Relaxed surfaces of Ti13O22 (Cmce)

Miller indices refer to the conventional cell with roughly a = 11.5 Å, b = 10.1 Å, c = 13.9 Å. A slab's termination, or an adsorbate's site, needn't be the most stable one. Unless it was free, the lattice is the bulk crystal's, which may come from another functional.

A (111) slab (88 O and 52 Ti atoms), relaxed in r2SCAN:
140
Lattice="7.6536 0 0 1.0087 15.847 0 0 0 29.6029" pbc="T T F"
O 2.778 15.492 7.587
O 5.563 14.177 8.295
Ti 0.552 0.656 8.528
O 1.128 2.362 8.472
O 4.068 2.793 8.493
O 5.119 11.448 8.612
Ti 6.721 12.417 8.791
Ti 3.951 14.763 8.851
O 6.328 0.671 8.995
O 8.134 13.82 9.062
Ti 2.5 3.341 9.202
O 7.858 10.967 9.261
O 2.111 5.149 9.449
O 7.344 8.118 9.604
Ti 4.843 1.665 9.788
O 3.305 13.306 9.763
O 6.812 5.251 9.851
O 2.185 7.695 9.943
Ti 1.161 9.463 9.921
Ti 0.569 6.428 9.973
Ti 6.685 14.811 9.961
O 2.344 15.819 10.032
O 2.87 10.472 10.198
Ti 4.315 11.615 10.199
O 4.924 15.843 10.201
O 6.112 12.905 10.56
O 2.883 2.37 10.734
Ti 1.589 13.987 10.665
Ti 3.172 6.359 10.751
O 4.2 4.724 11.095
O 5.604 10.272 11.125
O 4.946 7.258 11.245
Ti 7.33 11.359 11.192
O 5.515 2.284 11.369
Ti 5.953 5.483 11.446
Ti 6.676 8.576 11.375
O 7.767 15.041 11.522
Ti 2.265 0.629 11.71
O 1.343 12.386 11.672
O 7.58 6.754 11.799
O 0.619 9.538 11.867
Ti 2.241 10.591 12.113
O 0.643 1.493 12.272
Ti 3.94 3.235 12.302
O 3.868 11.913 12.31
O 2.829 14.692 12.348
O 7.172 4.271 12.483
O 2.718 6.606 12.685
Ti 1.189 5.492 12.788
O 3.517 9.3 12.763
Ti 6.714 2.313 12.959
O 2.23 3.863 13.034
O 3.398 1.406 13.136
Ti 5.051 10.615 13.063
Ti 4.287 7.6 13.168
O 6.694 11.582 13.209
Ti 1.042 15.51 13.177
O 5.984 8.793 13.344
Ti 2.497 13.084 13.35
O 5.406 5.972 13.436
O 6.07 0.714 13.863
Ti 1.691 2.182 13.946
O 5.091 3.236 13.888
O 1.804 11.276 14.028
O 8.402 13.753 14.087
Ti 6.435 4.766 14.313
O 0.493 5.818 14.529
O 1.159 0.385 14.667
O 7.61 2.969 14.668
Ti 7.673 12.163 14.733
Ti 4.615 1.377 14.879
O 4.678 10.571 14.944
O 3.476 13.155 14.945
O 4.142 7.722 15.083
Ti 5.854 8.774 15.299
O 4.895 15.634 15.525
O 2.83 2.264 15.584
O 7.198 10.304 15.724
Ti 2.943 11.358 15.666
O 6.218 12.826 15.749
O 6.881 7.568 16.176
Ti 2.138 0.456 16.263
O 6.304 4.747 16.268
O 5.594 1.958 16.403
Ti 8.001 5.939 16.444
Ti 4.601 13.877 16.435
Ti 7.236 2.924 16.549
O 1.237 12.134 16.476
O 2.405 9.677 16.578
Ti 5.575 11.227 16.653
O 1.117 4.24 16.849
Ti 3.446 8.047 16.824
O 1.916 6.934 16.927
O 5.116 9.269 17.129
O 0.767 1.627 17.302
Ti 0.695 10.305 17.31
O 3.991 12.048 17.34
O 2.814 14.695 17.264
Ti 2.393 2.949 17.499
O 4.016 4.002 17.745
O 4.708 6.786 17.813
O 3.292 1.155 17.94
Ti 2.37 12.911 17.902
O 5.531 14.346 18.09
Ti 5.612 4.965 18.238
Ti 6.335 8.057 18.166
O 6.773 11.256 18.243
Ti 4.958 2.182 18.42
O 7.342 6.282 18.367
O 6.685 3.268 18.487
O 8.088 8.816 18.517
Ti 1.463 7.181 18.86
O 1.752 11.17 18.878
Ti 4.054 15.4 18.947
O 6.177 0.635 19.052
Ti 0.32 1.925 19.414
O 1.765 3.068 19.414
O 8.373 13.544 19.411
Ti 4.065 7.112 19.639
O 3.299 13.568 19.58
Ti 3.474 4.077 19.692
O 2.45 5.845 19.669
Ti 6.612 14.575 19.652
O 1.33 0.234 19.85
O 5.477 8.289 19.761
Ti 7.446 11.875 19.824
O 4.944 5.422 20.008
O 2.523 8.391 20.163
O 4.43 2.573 20.352
Ti 2.134 10.199 20.41
O 5.163 15.568 20.55
O 5.96 12.869 20.617
Ti 5.567 1.123 20.822
Ti 1.693 14.624 20.762
O 7.169 2.092 21
O 8.22 10.747 21.12
O 3.507 11.178 21.141
Ti 4.083 12.884 21.084
O 7.734 15.209 21.317
O 2.866 13.895 22.025

A (100) slab (88 O and 52 Ti atoms), relaxed in r2SCAN:
140
Lattice="10.0854 0 0 0 13.9128 0 0 0 26.215" pbc="T T F"
O 8.648 1.389 7.354
O 5.377 3.32 7.412
O 4.708 10.593 7.412
O 1.437 12.524 7.354
Ti 0 0 7.678
Ti 6.882 2.206 7.749
Ti 3.203 11.706 7.749
Ti 4.542 4.219 8.745
Ti 5.544 9.694 8.745
O 1.044 1.157 8.756
O 9.042 12.756 8.756
O 6.104 0.991 8.884
O 7.734 3.478 8.912
O 2.767 3.589 8.917
O 5.79 5.713 8.914
O 1.05 5.849 8.901
O 9.035 8.064 8.901
O 4.295 8.2 8.914
O 7.318 10.324 8.917
O 2.351 10.435 8.912
O 3.981 12.922 8.884
Ti 9.385 2.311 8.985
Ti 0.7 11.602 8.985
Ti 0 6.956 9.856
Ti 5.043 0 10.12
Ti 1.954 2.142 10.092
Ti 6.998 4.919 10.132
O 3.6 5.696 10.127
O 6.485 8.217 10.127
Ti 3.087 8.993 10.132
Ti 8.131 11.771 10.092
O 0.402 3.462 10.181
O 5.392 3.47 10.223
Ti 1.971 4.902 10.191
O 8.672 5.651 10.242
O 1.413 8.262 10.242
Ti 8.114 9.011 10.191
O 4.694 10.443 10.223
O 9.684 10.451 10.181
Ti 0 0 10.324
O 3.647 1.316 10.336
O 6.439 12.597 10.336
O 8.619 1.256 10.408
Ti 6.971 2.13 10.381
Ti 5.043 6.956 10.362
Ti 3.114 11.783 10.381
O 1.466 12.657 10.408
O 0.82 5.861 11.526
O 9.265 8.052 11.526
O 1.107 1.157 11.621
O 2.599 3.377 11.604
O 7.62 3.659 11.613
Ti 9.484 4.398 11.591
O 6.092 5.826 11.633
O 3.994 8.087 11.633
Ti 0.602 9.515 11.591
O 2.465 10.254 11.613
O 7.486 10.536 11.604
O 8.979 12.756 11.621
O 5.892 1.104 11.717
Ti 4.378 2.549 11.699
Ti 5.707 11.364 11.699
O 4.194 12.808 11.717
Ti 5.043 0 13.128
Ti 1.668 2.132 13.071
O 0.173 3.418 13.067
O 5.216 3.539 13.148
Ti 6.711 4.825 13.145
O 8.61 5.553 13.06
Ti 0 6.956 13.088
O 1.476 8.36 13.06
Ti 3.374 9.088 13.145
O 4.87 10.374 13.148
O 9.913 10.495 13.067
Ti 8.417 11.781 13.071
O 3.567 1.404 13.155
O 6.518 12.509 13.155
Ti 9.421 4.408 14.516
O 0.849 5.852 14.498
O 9.236 8.061 14.498
Ti 0.664 9.505 14.516
O 1.049 1.13 14.583
Ti 4.442 2.558 14.623
O 2.578 3.297 14.603
O 7.642 3.58 14.611
O 6.149 5.799 14.595
O 3.936 8.113 14.595
O 2.444 10.333 14.611
O 7.508 10.615 14.603
Ti 5.644 11.354 14.623
O 9.036 12.783 14.583
O 5.864 1.095 14.689
O 4.222 12.818 14.689
Ti 1.928 4.827 15.834
O 3.576 5.7 15.808
O 6.509 8.212 15.808
Ti 8.157 9.086 15.834
Ti 0 0 15.854
O 8.689 5.64 15.879
Ti 5.043 6.956 15.891
O 1.396 8.273 15.879
O 3.63 1.305 15.973
Ti 7.014 2.054 16.024
O 0.349 3.486 15.992
O 5.445 3.494 16.035
O 4.641 10.418 16.035
O 9.736 10.426 15.992
Ti 3.072 11.858 16.024
O 6.456 12.607 15.973
O 8.643 1.261 16.088
Ti 1.956 2.037 16.083
Ti 6.997 4.814 16.123
Ti 0 6.956 16.096
Ti 3.088 9.099 16.123
Ti 8.13 11.876 16.083
O 1.442 12.652 16.088
Ti 5.043 0 16.36
Ti 4.343 4.645 17.23
Ti 5.742 9.267 17.23
O 6.093 1.107 17.314
O 0.748 1.244 17.302
O 7.81 3.368 17.299
O 2.692 3.478 17.303
O 1.062 5.965 17.331
O 9.024 7.948 17.331
O 7.394 10.434 17.303
O 2.275 10.545 17.299
O 9.337 12.669 17.302
O 3.993 12.806 17.314
Ti 9.584 2.737 17.47
O 6.087 5.799 17.46
O 3.999 8.114 17.46
Ti 0.501 11.176 17.47
Ti 1.839 4.75 18.467
Ti 5.043 6.956 18.538
Ti 8.246 9.163 18.467
O 0.335 3.636 18.804
O 9.751 10.276 18.804
O 3.606 5.567 18.862
O 6.48 8.345 18.862

A (112) slab (88 O and 52 Ti atoms, net moment 1 μB), relaxed in r2SCAN with the first 49 atoms held:
140
Lattice="7.6536 0 0 2.0173 20.5866 0 0 0 25.1625" pbc="T T F"
Ti 6.644 10.201 10.774
O 2.332 11.198 10.788
Ti 6.566 16.48 10.771
Ti 7.307 6.628 10.895
Ti 1.765 9.244 11.013
O 5.889 14.74 10.963
O 5.47 0.761 11.066
O 1.937 18.044 11.123
Ti 5.624 12.794 11.219
Ti 2.313 5.515 11.276
Ti 4.343 2.325 11.38
Ti 8.493 19.787 11.423
O 3.56 4.11 11.491
O 1.385 7.367 11.475
O 4.97 10.797 11.539
O 0.549 0.128 11.866
O 6.103 3.391 11.913
O 3.875 6.712 11.926
Ti 4.162 15.101 11.925
O 4.808 17.069 11.867
Ti 5.087 5.194 12.209
O 7.891 9.866 12.156
O 3.864 13.232 12.327
O 7.554 16.514 12.477
Ti 3.322 11.308 12.581
O 6.745 6.102 12.685
O 2.78 9.384 12.835
O 6.408 12.75 13.007
Ti 9.211 17.421 12.953
Ti 2.483 7.515 13.237
O 2.77 15.904 13.237
O 8.196 19.225 13.25
O 4.079 1.901 13.297
O 1.837 5.547 13.295
O 1.675 11.819 13.623
Ti 5.805 2.829 13.739
O 5.26 15.248 13.687
O 3.085 18.506 13.672
Ti 2.302 20.291 13.782
Ti 1.021 9.822 13.944
Ti 4.332 17.101 13.886
O 4.707 4.571 14.039
O 6.811 1.268 14.096
Ti 4.88 13.371 14.15
O 8.41 7.876 14.2
Ti 6.991 15.988 14.267
Ti 7.733 6.136 14.391
O 4.313 11.418 14.374
Ti 7.655 12.414 14.388
O 6.656 1.47 7.408
O 3.583 14.857 7.545
Ti 4.151 16.633 7.809
O 7.329 18.403 7.902
Ti 0.427 2.427 8.004
O 1.672 0.987 8.242
O 7.337 4.14 8.208
O 2.821 11.201 8.231
Ti 3.366 13.083 8.2
O 2.174 3.504 8.27
O 5.18 7.502 8.296
O 2.525 17.424 8.312
O 4.223 0.344 8.492
Ti 6.695 8.338 8.808
O 1.576 13.428 8.788
Ti 3.189 2.023 8.862
Ti 1.231 5.217 8.908
O 7.896 6.84 8.905
O 5.673 10.122 8.932
Ti 2.069 15.431 8.909
Ti 5.929 0.958 9.019
Ti 5.967 19.058 8.953
O 5.354 16.973 9.232
Ti 8.576 18.002 9.197
O 4.959 2.724 9.399
O 2.91 6.058 9.395
O 8.187 9.692 9.428
Ti 1.14 11.616 9.432
O 9.103 20.031 9.457
Ti 4.054 10.636 9.585
O 4.53 12.593 9.585
O 8.021 16.128 9.6
O 7.545 2.05 9.761
Ti 4.315 7.126 9.899
O 4.191 19.32 9.867
O 3.376 8.85 10.021
Ti 1.209 0.314 10.116
Ti 6.571 3.856 10.055
O 5.64 5.6 10.284
Ti 3.623 17.416 10.275
O 7.241 12.107 10.351
O 3.038 15.423 10.474
O 7.066 18.54 10.495
O 2.659 1.542 10.592
O 0.577 4.702 10.705
O 6.128 8.21 10.65
O 8.194 14.417 14.538
O 6.055 17.882 14.529
O 1.99 0.443 14.592
O 7.185 4.044 14.664
O 3.496 7.069 14.765
O 7.101 10.532 14.826
Ti 2.927 5.103 14.891
O 8.663 17.003 14.874
Ti 3.48 1.648 15.041
Ti 7.824 18.789 15.111
O 2.464 3.246 15.246
O 3.29 13.777 15.174
Ti 2.335 15.435 15.303
O 6.791 20.552 15.404
O 6.276 6.401 15.591
O 2.172 9.929 15.571
Ti 2.587 11.925 15.588
O 5.193 2.597 15.717
Ti 5.513 11.025 15.716
O 6.12 12.949 15.722
O 3.75 16.574 15.718
O 1.31 5.474 15.795
O 9.39 19.86 15.792
Ti 5.697 4.549 16.007
O 5.061 9.144 16.048
Ti 6.408 1.091 16.146
Ti 0.678 3.58 16.133
O 8.63 12.498 16.243
Ti 1.464 0.013 16.327
Ti 4.564 7.213 16.292
O 6.41 15.763 16.28
Ti 5.444 17.403 16.326
Ti 7.603 14.259 16.371
O 4.073 5.278 16.544
O 0.483 1.69 16.668
O 3.005 1.02 16.926
Ti 3.409 9.502 16.874
O 1.483 15.118 16.881
O 3.963 11.329 16.993
O 7 18.457 16.951
O 4.511 19.101 16.952
O 6.969 4.164 17.239
Ti 6.266 20.187 17.173
O 3.571 7.892 17.715
O 5.67 0.551 17.761

A (110) slab (88 O and 52 Ti atoms), relaxed in r2SCAN:
140
Lattice="7.6536 0 0 0 13.9128 0 0 0 30.4875" pbc="T T F"
O 2.077 6.179 7.485
O 6.849 7.916 7.603
O 1.319 3.376 7.89
Ti 0.803 7.227 8.238
Ti 7.424 2.512 8.434
O 4.186 10.122 8.484
O 2.07 11.918 8.513
O 5.822 1.367 8.575
Ti 5.635 8.977 8.564
O 3.776 3.485 8.805
O 1.615 8.797 8.816
Ti 2.323 4.905 8.881
O 0.69 1.062 9.243
Ti 0.872 10.739 9.193
Ti 2.221 2.295 9.351
O 0.657 5.939 9.528
O 6.688 10.134 9.509
O 6.676 3.57 9.72
O 4.778 7.919 9.736
Ti 6.694 0.053 9.821
Ti 3.416 11.634 9.759
O 5.098 12.714 9.828
Ti 4.944 2.548 9.885
Ti 3.16 9.127 9.938
O 3.572 1.25 10.283
O 3.388 5.698 10.272
O 1.704 3.649 10.528
O 0.081 12.371 10.459
O 1.906 10.478 10.735
Ti 0.013 4.787 11.039
Ti 6.09 11.401 11.008
O 4.381 10.403 11.144
O 6.148 1.123 11.221
O 6.166 5.856 11.353
Ti 4.542 6.844 11.355
O 2.778 12.798 11.417
Ti 4.367 0.021 11.595
O 4.667 3.454 11.671
Ti 3.023 4.527 11.836
O 2.996 8.122 11.779
Ti 1.35 11.84 12.099
O 1.318 5.651 12.254
O 7.205 10.587 12.386
O 5.473 8.273 12.505
O 5.515 12.616 12.46
O 7.168 3.551 12.565
Ti 5.705 2.085 12.842
Ti 3.901 9.536 12.817
Ti 5.634 4.846 13.012
O 3.95 5.892 13.085
O 3.965 1.059 13.182
O 2.329 10.626 13.293
Ti 2.272 6.925 13.446
O 2.383 3.454 13.461
O 0.578 12.888 13.459
O 0.719 8.164 13.697
Ti 6.659 9.028 13.655
Ti 0.767 4.468 13.836
Ti 6.558 11.845 13.887
O 5.142 10.302 14.127
O 6.733 1.339 14.222
O 6.892 5.725 14.158
O 5.051 3.386 14.315
O 3.307 8.436 14.426
Ti 3.331 2.19 14.539
Ti 1.713 9.618 14.834
O 7.645 10.486 14.938
O 1.834 5.869 15.022
Ti 0.229 0.032 15.121
O 1.85 1.195 15.157
O 6.098 8.152 15.338
Ti 0.065 6.989 15.375
O 6.114 12.825 15.473
O 0.303 3.529 15.557
Ti 6.235 2.661 15.662
Ti 4.617 9.148 15.955
O 4.64 1.479 16.068
O 2.896 10.343 16.179
O 1.214 8.296 16.273
O 1.055 12.681 16.337
O 2.806 3.345 16.368
Ti 1.391 4.889 16.607
Ti 7.181 11.426 16.659
O 7.228 1.208 16.798
Ti 1.289 2.072 16.84
O 7.372 5.93 17.037
O 5.564 10.411 17.034
Ti 5.675 13.881 17.049
O 5.617 3.671 17.201
O 3.983 8.017 17.313
O 3.998 12.849 17.41
Ti 2.314 11.803 17.484
Ti 4.045 2.579 17.677
Ti 2.242 9.042 17.653
O 0.779 10.507 17.929
O 2.474 1.318 17.99
O 2.434 5.658 18.034
O 0.743 3.631 18.11
O 6.629 12.609 18.241
Ti 6.596 4.883 18.395
O 4.952 1.165 18.716
Ti 4.924 11.484 18.659
O 3.28 10.412 18.825
Ti 3.58 6.977 18.899
O 5.171 5.843 19.078
O 1.781 12.812 19.144
Ti 3.406 13.801 19.141
O 1.8 8.079 19.274
O 3.567 3.446 19.351
Ti 1.859 4.443 19.487
Ti 0.28 11.744 19.455
O 6.042 3.522 19.761
O 0.215 5.413 20.039
O 6.243 10.607 19.967
O 4.374 8.204 20.212
O 4.56 12.655 20.223
Ti 4.787 2.17 20.557
Ti 3.005 9.502 20.608
Ti 4.533 4.677 20.738
O 2.849 5.757 20.666
Ti 1.254 7.009 20.673
O 3.17 0.962 20.76
O 1.268 10.523 20.771
O 1.261 3.175 20.985
O 7.29 12.895 20.967
Ti 5.724 9.254 21.144
O 7.256 8.02 21.242
Ti 7.077 3.782 21.303
Ti 5.624 11.861 21.616
O 6.334 1.838 21.677
O 4.17 10.444 21.69
Ti 2.314 2.02 21.931
O 2.123 8.323 21.923
O 3.762 3.166 22.011
O 5.879 4.961 21.983
Ti 0.523 9.465 22.054
Ti 7.145 0.27 22.257
O 6.631 10.333 22.603
O 1.099 0.959 22.893
O 5.871 13.136 23.011
